Relaxed structures: amorphous Mg1O0.61N0.26 on 4H-SiC

The learned potential PET-MAD made the insulator by melting and quenching. DFT then relaxed each cell, the stacks only partly.

A periodic stack with two interfaces, and hydrogen caps where the channel is cut (C120H24Mg71N22O50Si120), relaxed in r2SCAN:
407
Lattice="9.2284 5.328 0 -9.2284 5.328 0 0 0 48.0062" pbc="T T T"
Si 4.631 7.95 0.021
Si -1.521 7.992 0.015
Si -3.072 5.244 0.132
Si -6.124 5.305 0.094
Si 0 5.335 0.065
C 0.022 1.739 0.589
C 1.542 4.437 0.616
C 4.613 4.416 0.581
C -6.121 7.088 0.649
C -3.054 7.074 0.605
C 0.016 7.116 0.62
C 3.088 7.08 0.626
C 6.176 7.082 0.611
C -1.526 9.768 0.555
C 1.549 9.755 0.608
C -4.612 4.392 0.69
C -1.51 4.402 0.651
Si 0.003 1.763 2.481
Si -1.528 4.426 2.533
Si 1.539 4.438 2.508
Si 4.611 4.435 2.494
Si 7.696 4.446 2.482
Si -6.148 7.104 2.522
Si -3.073 7.103 2.518
Si 0.005 7.11 2.52
Si 3.077 7.099 2.512
Si 6.16 7.098 2.504
Si 1.534 9.769 2.502
Si -4.617 4.427 2.552
C -1.538 0.888 3.142
C 1.538 0.888 3.142
C -6.152 3.552 3.142
C -3.076 3.552 3.142
C 0 3.552 3.142
C 3.076 3.552 3.142
C 6.152 3.552 3.142
C -4.614 6.216 3.142
C -1.538 6.216 3.142
C 1.538 6.216 3.142
C 4.614 6.216 3.142
C 0 8.88 3.142
Si -1.538 0.888 5.036
Si 1.538 0.888 5.036
Si -6.152 3.552 5.036
Si -3.076 3.552 5.036
Si 0 3.552 5.036
Si 3.076 3.552 5.036
Si 6.152 3.552 5.036
Si -4.614 6.216 5.036
Si -1.538 6.216 5.036
Si 1.538 6.216 5.036
Si 4.614 6.216 5.036
Si 0 8.88 5.036
C -3.076 1.776 5.666
C 0 1.776 5.666
C 3.076 1.776 5.666
C -7.69 4.44 5.666
C -4.614 4.44 5.666
C -1.538 4.44 5.666
C 1.538 4.44 5.666
C 4.614 4.44 5.666
C 7.69 4.44 5.666
C -3.076 7.104 5.666
C 0 7.104 5.666
C 3.076 7.104 5.666
Si -3.076 1.776 7.554
Si 0 1.776 7.554
Si 3.076 1.776 7.554
Si -7.69 4.44 7.554
Si -4.614 4.44 7.554
Si -1.538 4.44 7.554
Si 1.538 4.44 7.554
Si 4.614 4.44 7.554
Si 7.69 4.44 7.554
Si -3.076 7.104 7.554
Si 0 7.104 7.554
Si 3.076 7.104 7.554
C 0 0 8.178
C -4.614 2.664 8.178
C -1.538 2.664 8.178
C 1.538 2.664 8.178
C 4.614 2.664 8.178
C -6.152 5.328 8.178
C -3.076 5.328 8.178
C 0 5.328 8.178
C 3.076 5.328 8.178
C 6.152 5.328 8.178
C -1.538 7.992 8.178
C 1.538 7.992 8.178
Si 0 0 10.071
Si -4.614 2.664 10.071
Si -1.538 2.664 10.071
Si 1.538 2.664 10.071
Si 4.614 2.664 10.071
Si -6.152 5.328 10.071
Si -3.076 5.328 10.071
Si 0 5.328 10.071
Si 3.076 5.328 10.071
Si 6.152 5.328 10.071
Si -1.538 7.992 10.071
Si 1.538 7.992 10.071
C -3.076 1.776 10.702
C 0 1.776 10.702
C 3.076 1.776 10.702
C -7.69 4.44 10.702
C -4.614 4.44 10.702
C -1.538 4.44 10.702
C 1.538 4.44 10.702
C 4.614 4.44 10.702
C 7.69 4.44 10.702
C -3.076 7.104 10.702
C 0 7.104 10.702
C 3.076 7.104 10.702
H -3.076 1.776 11.772
H 0 1.776 11.772
H 3.076 1.776 11.772
H -7.69 4.44 11.772
H -4.614 4.44 11.772
H -1.538 4.44 11.772
H 1.538 4.44 11.772
H 4.614 4.44 11.772
H 7.69 4.44 11.772
H -3.076 7.104 11.772
H 0 7.104 11.772
H 3.076 7.104 11.772
H -3.076 1.776 15.632
H 0 1.776 15.632
H 3.076 1.776 15.632
H -7.69 4.44 15.632
H -4.614 4.44 15.632
H -1.538 4.44 15.632
H 1.538 4.44 15.632
H 4.614 4.44 15.632
H 7.69 4.44 15.632
H -3.076 7.104 15.632
H 0 7.104 15.632
H 3.076 7.104 15.632
C -3.076 1.776 16.702
C 0 1.776 16.702
C 3.076 1.776 16.702
C -7.69 4.44 16.702
C -4.614 4.44 16.702
C -1.538 4.44 16.702
C 1.538 4.44 16.702
C 4.614 4.44 16.702
C 7.69 4.44 16.702
C -3.076 7.104 16.702
C 0 7.104 16.702
C 3.076 7.104 16.702
Si 0 0 17.333
Si -4.614 2.664 17.333
Si -1.538 2.664 17.333
Si 1.538 2.664 17.333
Si 4.614 2.664 17.333
Si -6.152 5.328 17.333
Si -3.076 5.328 17.333
Si 0 5.328 17.333
Si 3.076 5.328 17.333
Si 6.152 5.328 17.333
Si -1.538 7.992 17.333
Si 1.538 7.992 17.333
C 0 0 19.227
C -4.614 2.664 19.227
C -1.538 2.664 19.227
C 1.538 2.664 19.227
C 4.614 2.664 19.227
C -6.152 5.328 19.227
C -3.076 5.328 19.227
C 0 5.328 19.227
C 3.076 5.328 19.227
C 6.152 5.328 19.227
C -1.538 7.992 19.227
C 1.538 7.992 19.227
Si -3.076 1.776 19.85
Si 0 1.776 19.85
Si 3.076 1.776 19.85
Si -7.69 4.44 19.85
Si -4.614 4.44 19.85
Si -1.538 4.44 19.85
Si 1.538 4.44 19.85
Si 4.614 4.44 19.85
Si 7.69 4.44 19.85
Si -3.076 7.104 19.85
Si 0 7.104 19.85
Si 3.076 7.104 19.85
C -3.076 1.776 21.738
C 0 1.776 21.738
C 3.076 1.776 21.738
C -7.69 4.44 21.738
C -4.614 4.44 21.738
C -1.538 4.44 21.738
C 1.538 4.44 21.738
C 4.614 4.44 21.738
C 7.69 4.44 21.738
C -3.076 7.104 21.738
C 0 7.104 21.738
C 3.076 7.104 21.738
Si -1.538 0.888 22.368
Si 1.538 0.888 22.368
Si -6.152 3.552 22.368
Si -3.076 3.552 22.368
Si 0 3.552 22.368
Si 3.076 3.552 22.368
Si 6.152 3.552 22.368
Si -4.614 6.216 22.368
Si -1.538 6.216 22.368
Si 1.538 6.216 22.368
Si 4.614 6.216 22.368
Si 0 8.88 22.368
C -1.538 0.888 24.262
C 1.538 0.888 24.262
C -6.152 3.552 24.262
C -3.076 3.552 24.262
C 0 3.552 24.262
C 3.076 3.552 24.262
C 6.152 3.552 24.262
C -4.614 6.216 24.262
C -1.538 6.216 24.262
C 1.538 6.216 24.262
C 4.614 6.216 24.262
C 0 8.88 24.262
Si 7.68 4.448 24.846
Si -3.08 7.102 24.846
Si -0.003 1.778 24.887
Si 3.075 1.781 24.895
Si -7.68 4.443 24.914
Si -4.62 4.434 24.918
Si -1.532 4.434 24.9
Si 4.61 4.448 24.919
Si 1.533 4.452 24.91
Si 0.015 7.096 24.881
Si 3.071 7.114 24.925
Si 6.139 7.104 24.912
C -0.03 1.782 26.788
C 3.075 1.795 26.762
C -4.625 4.45 26.828
C -1.533 4.445 26.788
C -7.695 4.464 26.794
C 1.511 4.482 26.784
C 4.617 4.462 26.785
C 7.655 4.46 26.752
C -3.076 7.101 26.774
C 0.011 7.105 26.815
C 3.041 7.141 26.809
C 6.129 7.115 26.808
Si -1.524 8.009 27.018
Si 1.541 2.706 27.299
Si -0.025 10.631 27.342
Si -1.58 2.682 27.394
Si 4.602 2.694 27.442
Si -3.06 5.311 27.367
Si 4.575 7.979 27.443
Si -6.168 5.374 27.516
Si 3.073 5.359 27.458
Si 6.123 5.352 27.538
Si -0.026 5.338 27.575
Si 1.512 8.05 27.558
O 1.49 2.713 28.954
O 9.06 5.278 28.979
O -2.989 5.352 29.035
O -1.575 2.688 29.092
N 3.092 5.368 29.128
N -4.508 7.939 29.113
O 4.571 7.984 29.131
N -6.155 5.44 29.216
N 6.207 5.407 29.225
N 1.388 8.13 29.244
N -0.099 5.352 29.277
Mg 0.027 1.728 29.663
Mg -2.816 7.212 29.696
Mg 4.617 4.412 29.825
Mg -4.553 4.495 29.843
Mg 3.042 2.001 29.928
Mg 1.609 4.433 29.925
Mg -7.798 4.663 29.965
Mg 2.829 7.054 30.042
Mg -3.073 1.866 30.21
Mg -1.594 4.358 30.186
Mg 7.635 4.698 30.432
Mg 0.11 7.087 30.438
N -1.621 8.062 31.021
O 0.863 0.872 31.184
O -3.439 3.839 31.332
N 2.606 3.367 31.66
O 7.215 6.296 31.789
O 1.576 6.456 31.75
O -0.707 3.816 32.062
Mg 2.262 1.416 32.437
Mg -0.369 1.814 32.427
Mg 1.006 4.619 32.474
Mg -2.66 8.044 32.725
Mg -4.797 3.494 32.808
Mg -2.315 4.566 32.982
Mg 3.606 4.6 32.971
O -5.845 5.239 33.031
O 4.18 6.702 33.181
Mg 6.089 6.048 33.359
O 5.45 4.153 33.466
Mg 2.191 6.91 33.683
O 0.92 1.309 33.928
O -2.643 6.475 33.867
O 1.658 5.036 34.243
N -3.533 3.779 34.369
Mg -4.462 5.648 34.466
Mg -7.202 4.937 34.583
Mg 4.616 7.55 35.15
N 2.634 8.311 35.166
Mg 2.168 2.447 35.326
Mg -0.589 1.144 35.429
Mg 5.311 4.377 35.433
N 6.431 6.199 35.632
Mg 0.485 4.507 35.722
Mg -1.858 6.883 35.67
Mg -2.435 3.695 36.009
O 3.503 3.805 36.114
N -5.917 6.09 36.053
O 0.229 10.169 36.175
O -1.219 5.177 36.319
N 0.429 2.613 36.388
O -3.03 8.258 36.359
Mg 1.196 8.425 36.553
Mg -5.644 4.167 36.886
Mg -4.789 7.585 37.015
Mg -1.527 9.397 37.046
O -0.444 7.659 37.192
O -3.923 3.312 37.345
Mg -7.828 6.066 37.337
Mg 6.055 6.811 37.651
Mg 2.95 4.665 37.768
Mg -0.735 5.962 38.088
Mg 0.135 3.01 38.329
O 4.326 5.983 38.374
N 2.142 9.024 38.393
O 1.059 4.859 38.488
O 4.199 2.939 38.916
O -1.779 2.536 39.039
O -2.58 5.78 38.999
Mg 0.112 8.546 39.013
Mg -3.278 3.95 39.113
N 7.525 4.467 39.072
N 1.098 1.445 39.256
Mg 5.342 4.572 39.276
Mg 3.255 7.475 39.332
Mg -0.813 0.862 39.756
Mg -7.106 5.098 39.91
Mg -4.072 6.782 40.029
Mg 2.619 2.481 40.138
O -0.082 7.022 40.229
Mg 1.245 5.379 40.469
Mg -1.616 5.919 40.674
Mg -2.157 9.038 40.895
O -5.724 6.208 40.959
Mg -1.895 3.002 41.108
N -3.723 3.775 41.156
O 5.421 4.712 41.21
N 2.71 6.844 41.177
O -0.495 4.441 41.422
O 2.266 3.865 41.488
O -2.754 7.283 41.454
O 1.051 9.762 41.533
O -1.331 1.271 41.749
Mg 1.074 7.811 41.803
Mg 3.664 5.234 41.936
Mg 4.071 8.027 42.339
Mg 0.81 3.04 42.525
Mg -6.726 5.533 42.527
Mg 6.28 5.76 42.598
Mg -3.906 5.156 42.67
Mg 9.055 5.384 42.718
Mg -0.57 5.351 43.165
Mg -1.912 7.632 43.196
O -1.75 9.631 43.411
O 1.153 1.301 43.502
O 4.653 6.338 43.455
O 0.073 7.21 43.45
N -5.645 4.417 43.755
N -2.399 5.801 43.996
O 0.145 3.903 44.182
Mg 0.154 1.861 45.322
Mg -7.388 4.354 45.352
Mg -1.517 4.394 45.436
Mg 4.553 6.239 45.402
Mg 0.093 7.184 45.445
Mg -4.597 4.248 45.457
Mg 7.588 4.511 45.459
Mg -6.115 6.995 45.537
Mg 1.48 4.437 45.587
Mg -3.01 6.811 45.66
N 0.096 10.586 46.09
O -1.436 2.675 46.317
N 1.667 2.656 46.302
O 6.067 5.319 46.312
O 3.033 5.372 46.313
O -4.529 7.79 46.314
O -1.544 7.968 46.301
O 1.562 8.004 46.339
O -6.02 5.269 46.441
O -0.048 5.439 46.393
O 4.625 7.921 46.393
O -3.1 5.092 46.497
Si -9.184 5.312 47.823
Si -1.502 2.619 47.961
Si 1.569 2.639 47.969
Si 3.073 5.318 47.968
Si 6.141 5.319 47.961
Si -4.603 7.96 47.979
Si 1.581 7.987 47.99

A periodic stack with two interfaces, and hydrogen caps where the channel is cut (C120H24Mg71N22O50Si120), relaxed in r2SCAN:
407
Lattice="9.2284 5.328 0 -9.2284 5.328 0 0 0 46.3824" pbc="T T T"
Si 1.534 2.643 0.009
Si -6.141 5.33 0.046
Si 1.545 7.954 0.007
Si -0.019 5.266 0.059
Si -1.535 8.005 0.054
C 0 1.756 0.6
C 3.088 1.786 0.611
C -4.613 4.448 0.626
C -1.557 4.417 0.632
C 1.546 4.421 0.619
C 4.611 4.446 0.591
C 7.687 4.456 0.602
C -3.072 7.12 0.634
C -0.001 7.076 0.617
C 3.075 7.084 0.611
C 6.144 7.104 0.618
C 1.545 9.742 0.616
Si -0.003 1.771 2.505
Si 3.082 1.78 2.512
Si -4.609 4.439 2.499
Si -1.549 4.433 2.511
Si 1.543 4.436 2.518
Si 4.617 4.444 2.494
Si 7.685 4.449 2.499
Si -3.079 7.106 2.512
Si 0.001 7.098 2.518
Si 3.079 7.1 2.502
Si 6.15 7.104 2.494
Si 1.54 9.759 2.514
C -1.538 0.888 3.142
C 1.538 0.888 3.142
C -6.152 3.552 3.142
C -3.076 3.552 3.142
C 0 3.552 3.142
C 3.076 3.552 3.142
C 6.152 3.552 3.142
C -4.614 6.216 3.142
C -1.538 6.216 3.142
C 1.538 6.216 3.142
C 4.614 6.216 3.142
C 0 8.88 3.142
Si -1.538 0.888 5.036
Si 1.538 0.888 5.036
Si -6.152 3.552 5.036
Si -3.076 3.552 5.036
Si 0 3.552 5.036
Si 3.076 3.552 5.036
Si 6.152 3.552 5.036
Si -4.614 6.216 5.036
Si -1.538 6.216 5.036
Si 1.538 6.216 5.036
Si 4.614 6.216 5.036
Si 0 8.88 5.036
C -3.076 1.776 5.666
C 0 1.776 5.666
C 3.076 1.776 5.666
C -7.69 4.44 5.666
C -4.614 4.44 5.666
C -1.538 4.44 5.666
C 1.538 4.44 5.666
C 4.614 4.44 5.666
C 7.69 4.44 5.666
C -3.076 7.104 5.666
C 0 7.104 5.666
C 3.076 7.104 5.666
Si -3.076 1.776 7.554
Si 0 1.776 7.554
Si 3.076 1.776 7.554
Si -7.69 4.44 7.554
Si -4.614 4.44 7.554
Si -1.538 4.44 7.554
Si 1.538 4.44 7.554
Si 4.614 4.44 7.554
Si 7.69 4.44 7.554
Si -3.076 7.104 7.554
Si 0 7.104 7.554
Si 3.076 7.104 7.554
C 0 0 8.178
C -4.614 2.664 8.178
C -1.538 2.664 8.178
C 1.538 2.664 8.178
C 4.614 2.664 8.178
C -6.152 5.328 8.178
C -3.076 5.328 8.178
C 0 5.328 8.178
C 3.076 5.328 8.178
C 6.152 5.328 8.178
C -1.538 7.992 8.178
C 1.538 7.992 8.178
Si 0 0 10.071
Si -4.614 2.664 10.071
Si -1.538 2.664 10.071
Si 1.538 2.664 10.071
Si 4.614 2.664 10.071
Si -6.152 5.328 10.071
Si -3.076 5.328 10.071
Si 0 5.328 10.071
Si 3.076 5.328 10.071
Si 6.152 5.328 10.071
Si -1.538 7.992 10.071
Si 1.538 7.992 10.071
C -3.076 1.776 10.702
C 0 1.776 10.702
C 3.076 1.776 10.702
C -7.69 4.44 10.702
C -4.614 4.44 10.702
C -1.538 4.44 10.702
C 1.538 4.44 10.702
C 4.614 4.44 10.702
C 7.69 4.44 10.702
C -3.076 7.104 10.702
C 0 7.104 10.702
C 3.076 7.104 10.702
H -3.076 1.776 11.772
H 0 1.776 11.772
H 3.076 1.776 11.772
H -7.69 4.44 11.772
H -4.614 4.44 11.772
H -1.538 4.44 11.772
H 1.538 4.44 11.772
H 4.614 4.44 11.772
H 7.69 4.44 11.772
H -3.076 7.104 11.772
H 0 7.104 11.772
H 3.076 7.104 11.772
H -3.076 1.776 15.632
H 0 1.776 15.632
H 3.076 1.776 15.632
H -7.69 4.44 15.632
H -4.614 4.44 15.632
H -1.538 4.44 15.632
H 1.538 4.44 15.632
H 4.614 4.44 15.632
H 7.69 4.44 15.632
H -3.076 7.104 15.632
H 0 7.104 15.632
H 3.076 7.104 15.632
C -3.076 1.776 16.702
C 0 1.776 16.702
C 3.076 1.776 16.702
C -7.69 4.44 16.702
C -4.614 4.44 16.702
C -1.538 4.44 16.702
C 1.538 4.44 16.702
C 4.614 4.44 16.702
C 7.69 4.44 16.702
C -3.076 7.104 16.702
C 0 7.104 16.702
C 3.076 7.104 16.702
Si 0 0 17.333
Si -4.614 2.664 17.333
Si -1.538 2.664 17.333
Si 1.538 2.664 17.333
Si 4.614 2.664 17.333
Si -6.152 5.328 17.333
Si -3.076 5.328 17.333
Si 0 5.328 17.333
Si 3.076 5.328 17.333
Si 6.152 5.328 17.333
Si -1.538 7.992 17.333
Si 1.538 7.992 17.333
C 0 0 19.227
C -4.614 2.664 19.227
C -1.538 2.664 19.227
C 1.538 2.664 19.227
C 4.614 2.664 19.227
C -6.152 5.328 19.227
C -3.076 5.328 19.227
C 0 5.328 19.227
C 3.076 5.328 19.227
C 6.152 5.328 19.227
C -1.538 7.992 19.227
C 1.538 7.992 19.227
Si -3.076 1.776 19.85
Si 0 1.776 19.85
Si 3.076 1.776 19.85
Si -7.69 4.44 19.85
Si -4.614 4.44 19.85
Si -1.538 4.44 19.85
Si 1.538 4.44 19.85
Si 4.614 4.44 19.85
Si 7.69 4.44 19.85
Si -3.076 7.104 19.85
Si 0 7.104 19.85
Si 3.076 7.104 19.85
C -3.076 1.776 21.738
C 0 1.776 21.738
C 3.076 1.776 21.738
C -7.69 4.44 21.738
C -4.614 4.44 21.738
C -1.538 4.44 21.738
C 1.538 4.44 21.738
C 4.614 4.44 21.738
C 7.69 4.44 21.738
C -3.076 7.104 21.738
C 0 7.104 21.738
C 3.076 7.104 21.738
Si -1.538 0.888 22.369
Si 1.538 0.888 22.369
Si -6.152 3.552 22.369
Si -3.076 3.552 22.369
Si 0 3.552 22.369
Si 3.076 3.552 22.369
Si 6.152 3.552 22.369
Si -4.614 6.216 22.369
Si -1.538 6.216 22.369
Si 1.538 6.216 22.369
Si 4.614 6.216 22.369
Si 0 8.88 22.369
C -1.538 0.888 24.262
C 1.538 0.888 24.262
C -6.152 3.552 24.262
C -3.076 3.552 24.262
C 0 3.552 24.262
C 3.076 3.552 24.262
C 6.152 3.552 24.262
C -4.614 6.216 24.262
C -1.538 6.216 24.262
C 1.538 6.216 24.262
C 4.614 6.216 24.262
C 0 8.88 24.262
Si -3.062 1.783 24.867
Si 0.013 1.786 24.913
Si -4.621 4.447 24.89
Si -1.528 4.447 24.916
Si 1.539 4.448 24.921
Si 4.606 4.428 24.856
Si -6.155 7.095 24.903
Si -3.079 7.095 24.904
Si -0.016 7.104 24.911
Si 3.066 7.109 24.906
Si -1.524 9.757 24.857
Si 1.531 9.769 24.896
C 1.501 9.761 26.748
C 0.029 1.808 26.794
C 4.611 4.42 26.789
C -4.613 4.451 26.757
C -1.525 4.473 26.816
C 1.56 4.468 26.834
C -6.158 7.097 26.78
C -3.099 7.095 26.78
C -0.048 7.116 26.799
C 3.071 7.115 26.814
C -1.516 9.762 26.754
C -3.042 1.797 26.866
Si 6.174 5.302 27.011
Si -4.629 2.712 27.358
Si 1.575 2.679 27.424
Si -6.202 5.293 27.449
Si -3.095 5.331 27.425
Si 0.015 5.366 27.446
Si -4.627 7.942 27.416
Si 1.474 8.005 27.38
Si 0.004 0.034 27.473
Si -1.416 2.744 27.538
Si 3.115 5.341 27.521
Si -1.617 8.004 27.521
O -4.536 2.693 29.027
O 1.399 7.892 29.038
N -0.056 0.051 29.132
O 4.537 2.63 29.064
O 1.649 2.734 29.107
N -6.273 5.187 29.093
O -3.145 5.293 29.081
O 0.057 5.401 29.134
N -1.379 2.82 29.249
N 3.27 5.34 29.222
N -1.798 8.071 29.187
Mg -2.951 1.726 29.546
Mg 3.066 7.214 29.78
Mg 0.19 1.771 30.021
Mg 1.43 9.633 30.048
Mg -4.793 4.408 30.113
Mg 1.65 4.509 30.061
Mg -1.575 4.642 30.104
Mg -6.132 6.885 30.062
Mg -0.267 7.207 30.145
Mg 4.751 4.341 30.176
Mg -1.349 9.734 30.226
Mg -3.249 7.05 30.256
O 6.309 5.546 30.707
O -4.66 5.96 31.29
O 3.073 8.38 31.296
N 0.066 9.03 31.617
O 4.902 3.196 31.73
N -1.521 6.09 31.662
O 1.804 1.517 31.753
O 1.566 4.589 32.043
O -3.112 3.37 32.273
Mg 6.638 6.673 32.355
Mg -3.289 5.366 32.531
Mg -5.478 7.204 32.658
Mg 4.358 7.902 32.663
Mg 1.644 8.263 32.673
Mg -8.789 5.41 32.802
Mg -1.157 7.815 32.801
Mg 0.021 5.439 32.91
Mg 0.9 2.862 32.973
Mg 5.703 4.303 33.059
N -0.818 1.561 33.243
N 4.896 6.081 33.434
Mg 3.055 5.088 33.73
O 0.464 7.137 33.85
Mg -1.806 3.212 33.953
O -4.441 5.995 34.097
O 3.226 8.457 34.113
O -2.426 8.494 34.204
O 3.122 3.037 34.336
N -0.005 4.144 34.572
Mg -6.117 4.978 34.585
N -8.253 4.771 34.842
Mg -0.709 0.842 35.23
Mg -4.185 7.802 35.174
Mg 4.535 7.286 35.285
Mg 1.695 8.013 35.292
O 2.575 6.097 35.418
Mg -0.879 8.766 35.501
Mg 0.608 5.798 35.605
N -2.875 3.112 35.721
Mg 1.597 3.226 35.686
Mg -3.62 5.062 35.801
Mg -1.021 3.648 36.456
O -5.601 4.986 36.508
O 0.279 1.858 36.64
O 7.533 4.917 36.618
O 0.207 7.454 36.565
Mg -7.606 5.57 36.704
O -3.401 6.839 36.711
O 4.657 4.198 37.104
O 1.277 4.393 37.257
Mg 3.068 5.572 37.288
Mg 5.864 5.799 37.331
N 4.317 7.225 37.603
Mg -2.964 8.52 37.7
Mg -3.138 3.052 37.959
Mg -5.891 3.6 37.965
Mg -4.871 6.185 37.964
O 2.584 1.738 38.196
O 1.425 9.552 38.171
N -1.793 4.553 38.27
Mg 0.816 2.471 38.439
Mg 0.292 7.952 38.448
Mg 8.378 5.188 38.463
Mg 3.672 3.38 38.677
Mg 0.135 4.985 38.711
Mg -2.333 6.426 39.014
O -4.109 7.553 39.219
N -1.489 8.605 39.157
O 3.222 5.074 39.42
N 6.628 6.39 39.376
Mg -7.06 5.552 39.459
N -5.142 4.716 39.619
Mg 4.524 6.567 39.681
O 0.341 0.862 39.777
O 0.466 6.487 39.898
O 0.398 3.55 40.036
Mg 6.706 4.568 40.439
Mg -1.114 2.246 40.61
Mg -3.247 4.401 40.946
Mg 2.139 5.789 40.858
Mg -4.603 6.622 40.89
O -2.428 6.198 40.993
Mg -1.05 7.732 41.077
Mg -5.909 3.663 41.274
Mg 1.584 2.776 41.417
Mg -0.49 5.127 41.365
O 3.572 7.005 41.536
Mg 0.139 10.53 41.487
O -1.737 3.647 42.027
N 3.256 1.964 42.243
N -1.519 9.545 42.191
O 1.667 9.61 42.349
O 0.105 1.642 42.432
O -4.577 4.495 42.425
O 1.409 4.535 42.385
O -0.135 6.82 42.599
Mg -7.592 6.204 43.6
Mg 0.05 8.739 43.586
Mg -0.069 3.38 43.656
Mg 3.043 3.453 43.709
Mg -3.144 3.669 43.712
Mg 1.371 6.072 43.74
Mg 7.802 6.1 43.719
Mg -4.703 6.162 43.688
Mg 4.516 6.308 43.758
Mg -2.88 8.954 43.756
Mg -6.18 3.668 43.852
Mg -1.444 6.251 43.951
N -4.664 2.698 44.635
N -3.059 5.443 44.634
N 6.109 5.388 44.56
O -1.535 2.607 44.706
O 1.525 2.632 44.72
O 4.665 2.706 44.682
O 3.014 5.279 44.657
O 1.525 7.9 44.706
O 0.099 10.575 44.701
O -0.017 5.158 44.779
O -6.209 5.396 44.767
O -1.468 8.023 44.773
Si -4.612 2.672 46.309
Si -3.082 5.348 46.312
Si 6.132 5.36 46.267
Si -1.562 2.644 46.377
Si 3.076 5.318 46.369
Si -4.586 8.004 46.366
Si 0.017 10.626 46.37
